Relaxed point defects in N5Mg2Li11 (P63/mmc)

Each is one defect in a periodic cell, named by the atoms that it adds and removes. Nearby atoms may have rearranged, and its site needn't be the most stable one. Unless it was free, the lattice is the bulk crystal's, which may come from another functional.

One Li vacancy (Li197Mg36N90, charge -1), relaxed in r2SCAN:
323
Lattice="10.5628 0 0 5.2814 9.1476 0 0 0 30.3915" pbc="T T T"
Li 1.765 1.02 0.594
Li 5.281 0.987 0.573
Li 8.795 1.022 0.594
Li 3.493 4.082 0.571
Li 7.067 4.082 0.571
Li 10.561 4.05 0.591
Li 5.279 7.111 0.596
Li 8.786 7.125 0.588
Li 12.336 7.122 0.59
N 3.516 2.03 1.491
N 7.038 2.029 1.491
N 10.557 2.036 1.513
N 5.277 5.081 1.491
N 8.799 5.083 1.495
N 12.316 5.081 1.495
N 7.042 8.126 1.513
N 10.558 8.127 1.495
N 14.074 8.126 1.512
Mg 5.277 3.047 2.016
Mg 1.761 3.051 2.089
Mg 8.79 3.054 2.089
Mg 7.039 6.088 2.088
Mg 10.556 6.096 2.06
Mg 14.075 6.087 2.09
Mg 8.804 9.146 2.089
Mg 12.31 9.145 2.09
Mg 15.837 9.146 2.1
Li 3.578 2.062 3.482
Li 6.975 2.066 3.482
Li 10.557 2.072 3.524
Li 5.28 5.01 3.482
Li 8.823 5.095 3.494
Li 12.288 5.095 3.493
Li 7.068 8.11 3.523
Li 10.557 8.099 3.494
Li 14.049 8.107 3.523
Li 1.789 1.033 4.287
Li 8.76 1.033 4.283
Li 5.275 7.067 4.292
N 15.84 9.144 4.348
N 3.528 0.017 4.414
N 7.025 0.018 4.416
Li 5.274 1.011 4.436
N 1.779 3.049 4.415
N 5.276 3.046 4.42
N 8.775 3.049 4.414
Li 3.514 4.06 4.425
Li 7.034 4.058 4.436
N 3.528 6.075 4.414
N 7.029 6.074 4.415
Li 10.556 4.007 4.503
N 10.558 6.097 4.459
Li 8.748 7.138 4.499
Li 12.363 7.137 4.497
Li 3.485 2.018 5.581
Li 7.075 2.006 5.581
Li 5.272 5.111 5.582
Li 8.785 5.077 5.573
Li 12.338 5.07 5.572
Li 10.559 8.137 5.575
Li 10.558 1.631 5.653
Li 6.701 8.325 5.652
Li 14.418 8.327 5.651
Li 5.283 3.042 6.512
Li 8.885 3.039 6.484
Li 12.229 3.036 6.484
Li 10.565 6.089 6.519
Li 7.067 6.172 6.483
Li 14.045 6.181 6.484
Li 8.749 9.082 6.483
Li 12.371 9.073 6.485
Li 1.808 1.043 7.597
Li 5.283 0.982 7.604
Li 8.756 1.044 7.595
N 3.518 2.029 7.604
N 7.041 2.028 7.604
N 10.561 2.068 7.599
Li 3.493 4.082 7.596
Li 7.072 4.082 7.603
Li 10.563 4.086 7.614
N 5.279 5.079 7.605
N 8.822 5.091 7.6
N 12.299 5.092 7.598
Li 5.283 7.058 7.597
Li 8.821 7.103 7.599
Li 12.305 7.103 7.611
N 7.074 8.108 7.6
N 10.561 8.101 7.6
N 14.049 8.108 7.6
Li 5.279 9.143 7.595
Li 8.875 3.018 8.718
Li 12.252 3.022 8.717
Li 5.275 3.051 8.694
Li 10.554 6.101 8.696
Li 7.064 6.176 8.716
Li 14.065 6.168 8.717
Li 8.741 9.083 8.715
Li 12.383 9.092 8.717
Li 10.566 1.635 9.547
Li 6.698 8.326 9.548
Li 14.422 8.32 9.549
Li 3.494 2.004 9.629
Li 7.061 2.014 9.629
Li 5.286 5.117 9.629
Li 8.779 5.062 9.627
Li 12.335 5.069 9.625
Li 10.564 8.157 9.627
Li 10.56 4.004 10.703
N 10.564 6.096 10.744
Li 8.752 7.137 10.699
Li 12.368 7.137 10.703
N 3.534 0.019 10.787
N 7.027 0.019 10.787
Li 5.278 1.014 10.783
N 1.785 3.047 10.787
N 5.281 3.046 10.786
N 8.776 3.05 10.788
Li 3.52 4.059 10.767
Li 7.035 4.059 10.778
N 3.533 6.073 10.787
N 7.031 6.073 10.787
Li 1.794 1.032 10.919
Li 8.762 1.034 10.911
Li 5.279 7.068 10.92
N 5.28 9.145 10.853
Li 3.577 2.069 11.722
Li 6.985 2.065 11.722
Li 10.56 2.063 11.681
Li 5.277 5.01 11.722
Li 8.829 5.096 11.707
Li 12.3 5.093 11.707
Li 7.072 8.111 11.681
Li 10.562 8.095 11.707
Li 14.055 8.114 11.682
Mg 1.762 3.052 13.114
Mg 8.798 3.053 13.113
Mg 3.516 6.09 13.114
Mg 7.044 6.089 13.113
Mg 10.562 6.094 13.142
Mg 5.281 9.145 13.101
Mg 8.808 9.145 13.113
Mg 12.315 9.145 13.113
Mg 5.281 3.046 13.186
N 3.519 2.03 13.71
N 7.043 2.029 13.711
N 10.562 2.037 13.692
N 5.28 5.082 13.71
N 8.804 5.081 13.707
N 12.322 5.08 13.707
N 7.047 8.125 13.691
N 10.562 8.126 13.706
N 14.078 8.126 13.692
Li 1.769 1.02 14.607
Li 5.285 0.989 14.632
Li 8.8 1.021 14.607
Li 3.5 4.08 14.632
Li 7.069 4.08 14.633
Li 10.566 4.053 14.614
Li 5.285 7.109 14.607
Li 8.794 7.122 14.612
Li 12.338 7.123 14.613
Li 3.523 2.032 15.744
Li 7.041 2.033 15.745
Li 10.564 2.021 15.735
Li 5.282 5.079 15.745
Li 8.824 5.094 15.748
Li 12.303 5.093 15.748
Li 7.034 8.134 15.735
Li 10.563 8.105 15.748
Li 14.093 8.135 15.735
N 1.763 1.017 16.691
N 5.285 1.017 16.697
N 8.807 1.017 16.691
N 3.524 4.067 16.697
N 7.046 4.067 16.697
N 10.567 4.07 16.694
N 5.285 7.118 16.691
N 8.809 7.115 16.694
N 12.325 7.116 16.694
Mg 0.005 0.002 17.243
Mg 3.525 0.001 17.236
Mg 7.047 0.001 17.236
Mg 1.764 3.052 17.236
Mg 5.286 3.052 17.246
Mg 8.809 3.052 17.235
Mg 3.525 6.102 17.236
Mg 7.048 6.102 17.236
Mg 10.568 6.101 17.263
Li 1.767 1.019 18.669
Li 5.286 1.015 18.67
Li 8.805 1.019 18.669
Li 3.522 4.069 18.67
Li 7.05 4.069 18.67
Li 10.567 4.058 18.671
Li 5.286 7.115 18.668
Li 8.799 7.122 18.672
Li 12.336 7.122 18.671
N 0.004 0.002 19.643
N 3.524 0.001 19.643
N 7.047 0.001 19.643
Li 3.529 2.038 19.6
Li 7.049 2.038 19.6
Li 10.57 2.035 19.603
N 1.763 3.05 19.643
N 5.285 3.051 19.643
N 8.807 3.05 19.643
Li 5.289 5.086 19.599
Li 8.81 5.087 19.6
Li 12.33 5.087 19.599
N 3.525 6.101 19.643
N 7.046 6.101 19.643
N 10.567 6.1 19.641
Li 7.047 8.137 19.603
Li 10.57 8.135 19.599
Li 14.093 8.137 19.604
Li 1.765 1.02 20.76
Li 5.286 1.019 20.76
Li 8.806 1.02 20.76
Li 3.526 4.069 20.76
Li 7.046 4.069 20.76
Li 10.568 4.068 20.76
Li 5.286 7.117 20.76
Li 8.806 7.119 20.76
Li 12.328 7.118 20.76
Li 0.004 0.002 21.706
Li 3.525 0.003 21.705
Li 7.046 0.002 21.705
Li 1.765 3.052 21.705
Li 5.285 3.052 21.705
Li 8.807 3.053 21.705
Li 3.525 6.101 21.705
Li 7.047 6.101 21.705
Li 10.566 6.101 21.704
N 1.765 1.02 22.796
N 5.286 1.02 22.795
N 8.806 1.02 22.796
Li 3.522 2.033 22.795
Li 7.042 2.033 22.795
Li 10.563 2.033 22.795
N 3.525 4.069 22.795
N 7.046 4.069 22.795
N 10.567 4.069 22.795
Li 5.282 5.082 22.795
Li 8.803 5.082 22.795
Li 12.324 5.082 22.794
N 5.285 7.118 22.796
N 8.807 7.118 22.795
N 12.327 7.118 22.795
Li 7.042 8.132 22.796
Li 10.563 8.132 22.794
Li 14.084 8.132 22.795
Li 0.002 0.003 23.888
Li 3.524 0.002 23.885
Li 7.044 0.003 23.885
Li 1.762 3.053 23.885
Li 5.284 3.053 23.886
Li 8.805 3.052 23.885
Li 3.523 6.102 23.885
Li 7.044 6.101 23.886
Li 10.565 6.102 23.884
Li 1.768 1.022 24.831
Li 5.285 1.02 24.831
Li 8.801 1.021 24.831
Li 3.523 4.069 24.831
Li 7.045 4.068 24.831
Li 10.565 4.071 24.83
Li 5.284 7.115 24.832
Li 8.806 7.117 24.83
Li 12.326 7.118 24.83
N 3.52 0.002 25.948
N 7.043 0.002 25.948
N 5.282 3.052 25.948
N 8.803 3.051 25.948
N 12.323 3.052 25.947
N 7.042 6.102 25.949
N 10.563 6.101 25.948
N 14.084 6.102 25.948
N 10.563 0.002 25.951
Li 3.526 2.039 25.99
Li 7.045 2.039 25.991
Li 10.566 2.035 25.984
Li 5.285 5.086 25.991
Li 8.807 5.088 25.991
Li 12.325 5.089 25.99
Li 7.043 8.138 25.985
Li 10.566 8.134 25.99
Li 14.09 8.138 25.985
Li 1.762 1.02 26.923
Li 5.281 1.013 26.921
Li 8.8 1.02 26.922
Li 3.515 4.071 26.921
Li 7.047 4.071 26.921
Li 10.563 4.056 26.92
Li 5.281 7.115 26.923
Li 8.791 7.123 26.92
Li 12.334 7.124 26.92
Mg 0.001 0.003 28.348
Mg 5.281 3.052 28.344
Mg 10.563 6.102 28.328
Mg 3.522 0.002 28.359
Mg 7.042 0.002 28.359
Mg 8.804 3.053 28.359
Mg 12.323 3.053 28.36
Mg 7.043 6.101 28.36
Mg 14.083 6.102 28.359
N 1.76 1.019 28.902
N 5.282 1.017 28.897
N 8.802 1.018 28.901
N 3.52 4.068 28.897
N 7.042 4.067 28.897
N 10.564 4.071 28.898
N 5.28 7.119 28.902
N 8.805 7.116 28.898
N 12.321 7.116 28.898
Li 3.524 2.034 29.849
Li 7.032 2.034 29.849
Li 5.277 5.076 29.849
Li 8.823 5.094 29.845
Li 12.296 5.095 29.846
Li 10.561 8.105 29.846
Li 10.558 2.02 29.859
Li 7.026 8.136 29.857
Li 14.09 8.137 29.858

One Mg vacancy (Li198Mg35N90, charge -2), loosely relaxed in r2SCAN:
323
Lattice="10.5628 0 0 5.2814 9.1476 0 0 0 30.3915" pbc="T T T"
Li 5.281 1.073 0.634
Li 3.569 4.041 0.64
Li 6.99 4.043 0.636
Li 10.569 4.092 0.586
Li 8.822 7.104 0.584
Li 12.309 7.103 0.587
Li 1.39 0.805 0.768
Li 9.215 0.78 0.804
Li 5.281 7.582 0.791
N 10.562 2.166 1.408
N 7.158 8.062 1.395
N 13.971 8.064 1.406
N 8.802 5.083 1.517
N 12.318 5.084 1.519
N 10.562 8.125 1.519
N 3.541 2.039 1.573
N 7.011 2.045 1.572
N 5.28 5.048 1.575
Mg 8.809 3.045 2.048
Mg 12.311 3.047 2.06
Mg 7.041 6.114 2.06
Mg 10.558 6.096 2.116
Mg 14.08 6.11 2.062
Mg 8.791 9.129 2.06
Mg 12.329 9.135 2.051
Mg 5.276 3.044 2.198
Li 6.481 8.464 3.089
Li 10.543 1.5 3.167
Li 14.546 8.43 3.156
Li 3.461 1.995 3.527
Li 7.104 1.995 3.525
Li 5.282 5.136 3.53
Li 8.772 5.056 3.492
Li 12.349 5.063 3.492
Li 10.566 8.16 3.491
Li 10.558 3.928 4.245
Li 8.668 7.185 4.214
Li 12.433 7.176 4.243
Li 5.279 1.033 4.423
Li 3.534 4.047 4.428
Li 7.02 4.045 4.427
N 10.561 6.097 4.413
N 3.543 0.044 4.489
N 7.023 0.042 4.483
Li 1.782 1.025 4.532
Li 8.769 1.028 4.548
N 1.804 3.041 4.489
N 5.28 3.046 4.534
N 8.757 3.041 4.484
N 7.015 6.048 4.492
N 3.546 6.054 4.491
Li 5.278 7.078 4.516
N 10.556 0.002 4.571
Li 10.562 2.041 5.434
Li 7.048 8.118 5.391
Li 14.077 8.119 5.423
Li 8.824 5.115 5.525
Li 12.296 5.098 5.53
Li 10.545 8.09 5.527
Li 3.562 2.047 5.602
Li 6.994 2.05 5.603
Li 5.281 5.038 5.602
Li 8.834 3.075 6.483
Li 12.289 3.063 6.489
Li 7.068 6.129 6.49
Li 10.563 6.093 6.474
Li 14.052 6.121 6.491
Li 5.289 9.136 6.52
Li 8.782 9.1 6.487
Li 12.322 9.095 6.483
Li 5.278 3.05 6.568
Li 1.761 1.018 7.566
Li 5.279 1.003 7.575
Li 8.8 1.018 7.554
N 10.559 2.037 7.619
Li 3.511 4.072 7.582
Li 7.05 4.073 7.58
Li 10.563 4.067 7.59
N 8.807 5.083 7.616
N 12.311 5.083 7.617
Li 5.28 7.113 7.569
Li 8.804 7.112 7.59
Li 12.32 7.111 7.593
N 7.043 8.125 7.614
N 10.559 8.116 7.616
N 14.073 8.124 7.616
N 3.522 2.033 7.654
N 7.031 2.034 7.652
N 5.276 5.073 7.655
Li 3.515 0.01 8.67
Li 7.044 0.014 8.666
Li 10.554 0.003 8.677
Li 1.767 3.036 8.67
Li 5.277 3.044 8.714
Li 8.789 3.032 8.666
Li 3.531 6.09 8.673
Li 7.026 6.091 8.671
Li 10.557 6.096 8.657
Li 3.507 2.024 9.641
Li 7.047 2.025 9.64
Li 10.559 2.038 9.618
Li 5.279 5.088 9.641
Li 8.803 5.075 9.616
Li 12.313 5.08 9.617
Li 7.039 8.128 9.614
Li 10.562 8.125 9.615
Li 14.073 8.125 9.616
Li 1.752 1.01 10.781
Li 5.275 1.011 10.778
Li 8.799 1.01 10.778
N 1.758 3.046 10.781
N 5.278 3.047 10.802
N 8.799 3.046 10.78
Li 3.514 4.061 10.778
Li 7.036 4.061 10.78
Li 10.557 4.061 10.779
N 3.519 6.096 10.782
N 7.038 6.096 10.781
N 10.56 6.096 10.774
Li 5.275 7.113 10.78
Li 8.796 7.11 10.771
Li 12.317 7.11 10.777
N 8.799 9.146 10.78
N 12.321 9.146 10.78
N 15.841 9.145 10.781
Li 3.522 2.033 11.72
Li 7.036 2.032 11.719
Li 10.559 2.03 11.711
Li 5.278 5.076 11.72
Li 8.798 5.081 11.709
Li 12.323 5.079 11.71
Li 7.04 8.128 11.71
Li 10.559 8.13 11.709
Li 14.081 8.129 11.71
Mg 5.278 3.046 13.119
Mg 8.8 3.047 13.116
Mg 12.319 3.046 13.116
Mg 7.038 6.096 13.116
Mg 10.56 6.095 13.114
Mg 14.08 6.097 13.116
Mg 5.278 9.144 13.116
Mg 8.799 9.144 13.116
Mg 12.32 9.144 13.116
N 3.517 2.03 13.705
N 7.041 2.03 13.705
N 10.56 2.03 13.701
N 5.279 5.081 13.705
N 8.8 5.081 13.7
N 12.321 5.081 13.701
N 7.04 8.129 13.701
N 10.56 8.129 13.7
N 14.081 8.13 13.701
Li 1.764 1.019 14.619
Li 5.283 1.018 14.619
Li 8.802 1.019 14.618
Li 3.523 4.067 14.62
Li 7.043 4.067 14.62
Li 10.564 4.068 14.618
Li 5.283 7.114 14.619
Li 8.805 7.115 14.618
Li 12.324 7.116 14.618
Li 3.52 2.032 15.746
Li 7.041 2.032 15.746
Li 10.562 2.032 15.744
Li 5.281 5.081 15.746
Li 8.802 5.082 15.745
Li 12.323 5.081 15.745
Li 7.041 8.131 15.744
Li 10.562 8.131 15.745
Li 14.083 8.131 15.744
N 1.764 1.02 16.684
N 5.285 1.019 16.684
N 8.806 1.02 16.684
N 3.524 4.069 16.685
N 7.046 4.069 16.685
N 10.566 4.069 16.685
N 5.285 7.118 16.684
N 8.806 7.118 16.685
N 12.326 7.118 16.685
Mg 0.004 0.004 17.242
Mg 3.525 0.003 17.242
Mg 7.046 0.004 17.242
Mg 1.764 3.053 17.242
Mg 5.286 3.053 17.244
Mg 8.807 3.053 17.242
Mg 3.525 6.103 17.242
Mg 7.046 6.103 17.242
Mg 10.567 6.102 17.242
Li 1.763 1.019 18.662
Li 5.285 1.02 18.662
Li 8.807 1.019 18.662
Li 3.525 4.069 18.662
Li 7.045 4.069 18.662
Li 10.566 4.069 18.664
Li 5.285 7.119 18.662
Li 8.806 7.118 18.664
Li 12.327 7.118 18.664
N 0.004 0.004 19.607
N 3.525 0.003 19.614
N 7.046 0.003 19.614
Li 3.529 2.04 19.594
Li 7.048 2.04 19.594
Li 10.57 2.039 19.595
N 1.764 3.053 19.615
N 5.285 3.053 19.604
N 8.807 3.053 19.614
Li 5.288 5.087 19.594
Li 8.811 5.089 19.595
Li 12.329 5.089 19.595
N 3.525 6.102 19.614
N 7.046 6.102 19.614
N 10.567 6.102 19.614
Li 7.048 8.138 19.595
Li 10.57 8.136 19.595
Li 14.091 8.138 19.594
Li 1.771 1.024 20.749
Li 5.287 1.012 20.748
Li 8.802 1.024 20.749
Li 3.517 4.075 20.748
Li 7.056 4.075 20.748
Li 5.286 7.115 20.749
Li 10.568 4.066 20.755
Li 8.803 7.122 20.755
Li 12.333 7.122 20.755
Li 0.005 0.005 21.682
Li 3.529 0.009 21.703
Li 7.044 0.009 21.703
Li 1.77 3.053 21.704
Li 5.286 3.054 21.673
Li 8.802 3.053 21.704
Li 3.529 6.098 21.704
Li 7.043 6.098 21.703
Li 10.568 6.103 21.694
N 1.763 1.02 22.761
N 5.287 1.017 22.757
N 8.811 1.02 22.76
Li 3.52 2.033 22.795
Li 7.047 2.033 22.796
Li 10.565 2.039 22.787
N 3.522 4.073 22.758
N 7.051 4.073 22.758
N 10.568 4.073 22.771
Li 5.283 5.088 22.796
Li 8.803 5.083 22.791
Li 12.326 5.083 22.792
N 5.287 7.123 22.76
N 8.809 7.119 22.771
N 12.327 7.119 22.771
Li 7.047 8.131 22.786
Li 10.565 8.134 22.792
Li 14.082 8.131 22.786
Li 0.005 0.004 23.841
Li 5.286 3.053 23.825
Li 8.816 3.061 23.89
Li 12.319 3.06 23.89
Li 7.057 6.108 23.89
Li 10.568 6.103 23.864
Li 14.077 6.11 23.89
Li 8.807 9.141 23.89
Li 12.329 9.139 23.89
Li 1.729 1 24.817
Li 5.288 1.033 24.84
Li 8.844 1.002 24.816
Li 3.539 4.067 24.841
Li 7.035 4.065 24.841
Li 10.568 4.112 24.836
Li 8.844 7.099 24.836
Li 12.292 7.099 24.837
Li 5.287 7.16 24.816
N 5.285 3.053 25.802
N 0.005 0.004 25.876
N 3.512 0.016 25.924
N 7.06 0.014 25.924
Li 3.502 2.025 25.892
Li 7.075 2.024 25.899
N 1.768 3.036 25.925
N 8.805 3.036 25.924
Li 5.288 5.12 25.901
N 3.541 6.11 25.924
N 7.03 6.11 25.924
N 10.568 6.103 25.905
Li 10.571 2.047 25.989
Li 8.75 5.054 26.043
Li 12.394 5.053 26.044
Li 7.056 8.136 25.989
Li 14.086 8.135 25.988
Li 10.57 8.212 26.045
Li 1.761 1.019 26.908
Li 8.815 1.017 26.906
Li 10.57 4.095 26.908
Li 5.287 7.129 26.906
Li 8.83 7.107 26.907
Li 12.305 7.107 26.907
Li 5.281 1.272 26.992
Li 3.739 3.94 26.993
Li 6.832 3.946 26.989
Mg 3.54 0.012 28.329
Mg 7.031 0.016 28.326
Mg 1.779 3.061 28.332
Mg 8.79 3.061 28.322
Mg 3.529 6.084 28.324
Mg 7.044 6.084 28.325
Mg 0.006 0.004 28.393
Mg 10.568 6.104 28.395
N 1.756 1.015 28.877
N 5.283 0.998 28.949
N 8.817 1.014 28.873
Mg 5.291 3.057 28.871
N 7.068 4.081 28.947
N 10.564 4.07 28.86
N 5.286 7.13 28.873
N 8.806 7.116 28.858
N 12.328 7.118 28.86
N 3.505 4.08 28.951
Li 10.552 2.124 29.808
Li 7.117 8.079 29.803
Li 14.006 8.088 29.806
Li 8.755 5.054 29.874
Li 12.373 5.057 29.872
Li 10.564 8.185 29.872
Li 3.257 1.879 30.006
Li 7.328 1.867 30.018
Li 5.277 5.412 30.019

One interstitial N atom (Li198Mg36N91, charge +1, atomic moments summing to 1.3 μB), loosely relaxed in r2SCAN:
325
Lattice="10.5628 0 0 5.2814 9.1476 0 0 0 30.3915" pbc="T T T"
Li 1.841 1.067 0.445
Li 5.298 1.02 0.493
Li 8.718 1.074 0.475
Li 3.525 4.074 0.508
Li 7.04 4.057 0.482
Li 10.571 4.055 0.495
Li 5.284 7.016 0.454
Li 8.795 7.129 0.51
Li 12.331 7.122 0.481
N 3.528 2.045 1.446
N 7.044 2.029 1.449
N 10.553 2.062 1.419
N 5.271 5.072 1.445
N 7.072 8.111 1.418
N 14.055 8.123 1.409
N 8.803 5.093 1.467
N 12.327 5.071 1.459
N 10.549 8.13 1.459
Mg 5.29 9.141 1.741
Mg 3.525 0.027 1.975
Mg 1.765 3.041 1.983
Mg 5.298 3.043 1.999
Mg 8.779 3.077 1.995
Mg 7.024 6.068 1.979
Mg 10.582 6.097 1.983
Mg 14.072 6.096 1.983
Mg 12.292 9.136 1.992
Li 3.579 2.116 3.447
Li 10.496 2.117 3.391
Li 5.182 5.061 3.446
Li 7.174 8.014 3.402
Li 14.055 8.148 3.376
Li 7.071 1.954 3.451
Li 12.338 5.022 3.458
Li 8.859 5.194 3.462
Li 10.46 8.1 3.459
N 5.305 9.131 3.831
Li 1.801 1.032 4.206
Li 7.052 4.069 4.191
Li 12.323 7.114 4.239
Li 5.276 0.999 4.415
N 1.736 3.009 4.437
N 8.807 3.029 4.441
N 5.285 3.061 4.415
Li 10.552 4.072 4.433
N 7.043 6.107 4.449
N 10.575 6.111 4.436
N 14.079 6.128 4.424
Li 5.286 7.044 4.426
N 8.756 9.142 4.447
N 12.353 9.128 4.428
Li 3.5 4.069 4.517
Li 8.741 1.045 4.562
Li 8.806 7.109 4.584
N 10.528 0.005 5.108
Li 3.411 1.886 5.556
Li 6.923 2.233 5.561
Li 8.697 4.905 5.572
Li 5.474 5.023 5.558
Li 12.212 5.265 5.573
Li 10.772 8.101 5.568
Li 10.718 2.106 5.681
Li 13.961 7.975 5.662
Li 7.034 8.238 5.717
Li 3.597 5.879 6.537
Li 10.357 6.121 6.537
Li 7.128 0.182 6.559
Li 8.816 2.872 6.584
Li 5.089 3.054 6.551
Li 1.92 3.225 6.554
Li 7.125 6.168 6.576
Li 8.947 9.04 6.555
Li 10.357 0.061 6.941
Li 1.76 1.035 7.492
Li 7.039 4.063 7.514
Li 12.315 7.109 7.466
Li 5.291 1.022 7.64
N 3.505 2.035 7.593
N 7.034 2.053 7.596
Li 10.561 4.074 7.591
N 5.283 5.064 7.597
N 8.781 5.095 7.601
N 12.34 5.082 7.597
Li 5.26 7.102 7.619
N 10.555 8.114 7.595
N 10.53 2.035 7.681
N 7.043 8.132 7.709
N 14.029 8.146 7.677
Li 3.529 4.067 7.811
Li 8.798 7.124 7.759
Li 8.747 1.043 7.868
Li 3.417 0.205 8.734
Li 12.145 2.891 8.746
Li 5.49 3.015 8.726
Li 6.884 5.963 8.742
Li 10.78 6.055 8.714
Li 13.981 6.325 8.738
Li 12.18 8.926 8.743
Li 8.77 3.283 8.757
Li 5.612 9.051 8.947
Li 7.22 1.871 9.662
Li 10.308 1.944 9.699
Li 3.549 2.283 9.656
Li 12.503 4.922 9.665
Li 5.029 5.004 9.657
Li 8.847 5.374 9.666
Li 7.364 7.899 9.724
Li 10.296 8.023 9.664
Li 14.119 8.389 9.696
Li 5.281 1.007 10.724
Li 7.041 4.062 10.687
Li 10.559 4.063 10.75
Li 12.325 7.113 10.715
N 7.064 0.01 10.78
Li 1.77 1.018 10.759
N 8.795 3.019 10.789
N 1.784 3.057 10.781
N 5.26 3.063 10.761
N 3.522 6.071 10.778
N 7.079 6.103 10.792
N 10.554 6.11 10.763
Li 5.286 7.104 10.767
N 8.805 9.11 10.785
N 10.533 0.021 10.866
Li 8.782 1.018 11.128
Li 3.518 4.062 11.091
Li 8.829 7.094 11.194
Li 3.536 1.94 11.735
Li 6.958 2.105 11.735
Li 8.772 4.956 11.732
Li 5.383 5.095 11.732
Li 12.254 5.144 11.732
Li 6.954 8.198 11.75
Li 10.673 8.177 11.729
Li 10.646 2.059 11.751
Li 14.079 8.037 11.751
Mg 7.054 0.013 13.176
Mg 10.546 0.005 13.177
Mg 8.807 3.026 13.181
Mg 1.777 3.059 13.166
Mg 5.268 3.051 13.19
Mg 3.531 6.075 13.171
Mg 7.052 6.108 13.173
Mg 10.555 6.097 13.178
Mg 8.811 9.13 13.173
N 3.523 2.024 13.717
N 7.039 2.037 13.719
N 10.574 2.038 13.727
N 5.293 5.079 13.717
N 8.804 5.075 13.713
N 12.324 5.084 13.714
N 7.045 8.134 13.721
N 10.572 8.127 13.712
N 14.079 8.12 13.727
Li 12.345 7.122 14.649
Li 1.771 1.026 14.651
Li 5.28 1.015 14.659
Li 8.812 1.005 14.681
Li 3.52 4.062 14.675
Li 7.058 4.077 14.655
Li 10.568 4.059 14.656
Li 5.278 7.12 14.656
Li 8.808 7.108 14.671
Li 3.524 2.027 15.797
Li 7.041 2.038 15.77
Li 10.574 2.032 15.78
Li 5.29 5.081 15.776
Li 8.813 5.076 15.794
Li 12.318 5.089 15.769
Li 7.042 8.137 15.769
Li 10.574 8.124 15.775
Li 14.087 8.122 15.801
N 1.775 1.025 16.7
N 5.28 1.021 16.698
N 8.813 1.008 16.704
N 3.53 4.058 16.701
N 7.057 4.074 16.699
N 10.561 4.072 16.7
N 5.28 7.118 16.699
N 8.814 7.105 16.701
N 12.337 7.122 16.699
Mg 0.029 0.006 17.273
Mg 7.036 0.019 17.27
Mg 8.806 3.03 17.271
Mg 5.309 3.057 17.272
Mg 12.318 3.069 17.27
Mg 3.525 6.079 17.273
Mg 7.037 6.118 17.267
Mg 10.592 6.107 17.277
Mg 8.807 9.128 17.269
Li 8.844 0.935 18.686
Li 5.202 1.031 18.682
Li 1.826 1.09 18.682
Li 3.564 3.985 18.685
Li 7.104 4.14 18.682
Li 10.485 4.079 18.684
Li 8.843 7.035 18.685
Li 5.205 7.127 18.683
Li 12.388 7.189 18.683
Li 7.054 2.038 19.42
Li 12.335 5.088 19.421
Li 7.054 8.137 19.421
N 3.518 0 19.627
N 7.055 0.015 19.627
Li 10.575 2.037 19.59
N 5.299 3.042 19.625
N 8.799 3.05 19.628
N 1.773 3.065 19.627
Li 5.293 5.087 19.592
N 7.055 6.113 19.627
N 10.58 6.091 19.627
N 14.081 6.098 19.627
Li 10.574 8.136 19.589
N 5.299 9.14 19.627
Li 3.533 2.038 19.728
Li 8.814 5.087 19.727
Li 14.096 8.135 19.728
Li 1.662 0.852 20.754
Li 5.489 1.009 20.754
Li 8.72 1.2 20.757
Li 6.945 3.901 20.753
Li 10.769 4.058 20.755
Li 3.437 4.248 20.756
Li 12.223 6.951 20.755
Li 5.49 7.109 20.755
Li 8.721 7.297 20.756
Li 3.592 0.202 21.688
Li 1.908 2.897 21.687
Li 5.087 3.009 21.686
Li 8.874 3.253 21.69
Li 7.192 5.946 21.688
Li 10.368 6.057 21.688
Li 14.155 6.301 21.688
Li 12.471 8.996 21.687
Li 15.65 9.108 21.687
Li 7.047 2.035 22.628
Li 12.328 5.084 22.629
Li 7.047 8.133 22.628
Li 10.568 2.035 22.721
Li 5.287 5.084 22.719
Li 10.568 8.133 22.72
N 1.788 1.019 22.777
N 5.281 1.04 22.778
N 8.801 1.005 22.779
N 3.52 4.054 22.778
N 7.069 4.068 22.776
N 10.563 4.089 22.778
N 5.28 7.139 22.779
N 8.8 7.104 22.779
N 12.351 7.118 22.777
Li 3.525 2.035 22.944
Li 8.807 5.084 22.948
Li 14.088 8.133 22.943
Li 0.209 0.054 23.856
Li 6.904 0.156 23.858
Li 8.752 2.85 23.861
Li 5.49 3.104 23.855
Li 12.186 3.205 23.858
Li 3.472 5.902 23.858
Li 10.772 6.154 23.858
Li 6.901 6.256 23.86
Li 8.752 8.951 23.859
Li 8.851 0.772 24.793
Li 5.06 1.11 24.79
Li 1.954 1.175 24.79
Li 3.569 3.828 24.791
Li 7.239 4.226 24.788
Li 10.342 4.156 24.792
Li 8.847 6.878 24.792
Li 5.055 7.211 24.793
Li 12.525 7.276 24.792
Li 7.047 2.04 25.824
Li 12.328 5.092 25.815
Li 7.05 8.137 25.827
N 3.526 0.03 25.934
Li 10.57 2.04 25.864
N 1.789 3.045 25.933
N 5.268 3.039 25.931
N 8.804 3.082 25.935
Li 5.289 5.086 25.861
N 7.073 6.09 25.934
N 10.549 6.088 25.933
N 14.086 6.128 25.933
Li 10.572 8.132 25.853
N 12.351 9.141 25.933
N 15.831 9.138 25.932
Li 3.53 2.041 26.203
Li 8.816 5.092 26.2
Li 14.092 8.139 26.214
Li 6.993 4.019 26.849
Li 1.702 0.962 26.853
Li 5.371 0.97 26.851
Li 8.781 1.12 26.856
Li 10.66 4.04 26.858
Li 3.49 4.17 26.853
Li 5.377 7.079 26.855
Li 12.257 7.056 26.856
Li 8.791 7.214 26.859
Mg 5.271 3.049 28.219
Mg 3.531 0.026 28.273
Mg 1.78 3.039 28.272
Mg 8.813 3.078 28.268
Mg 7.063 6.087 28.27
Mg 10.551 6.098 28.269
Mg 14.093 6.123 28.271
Mg 12.34 9.135 28.268
Mg 15.832 9.147 28.254
N 1.758 1.015 28.844
N 5.296 1.027 28.848
N 8.802 1.031 28.847
N 7.036 4.059 28.848
N 5.295 7.115 28.845
N 3.53 4.073 28.851
N 10.576 4.069 28.854
N 8.806 7.126 28.855
N 12.32 7.111 28.851
Li 10.553 2.029 29.749
Li 7.008 2.052 29.723
Li 5.278 5.029 29.731
Li 7.044 8.128 29.743
Li 3.574 2.066 29.75
Li 8.811 5.094 29.785
Li 12.321 5.079 29.757
Li 10.553 8.125 29.762
Li 14.088 8.143 29.76
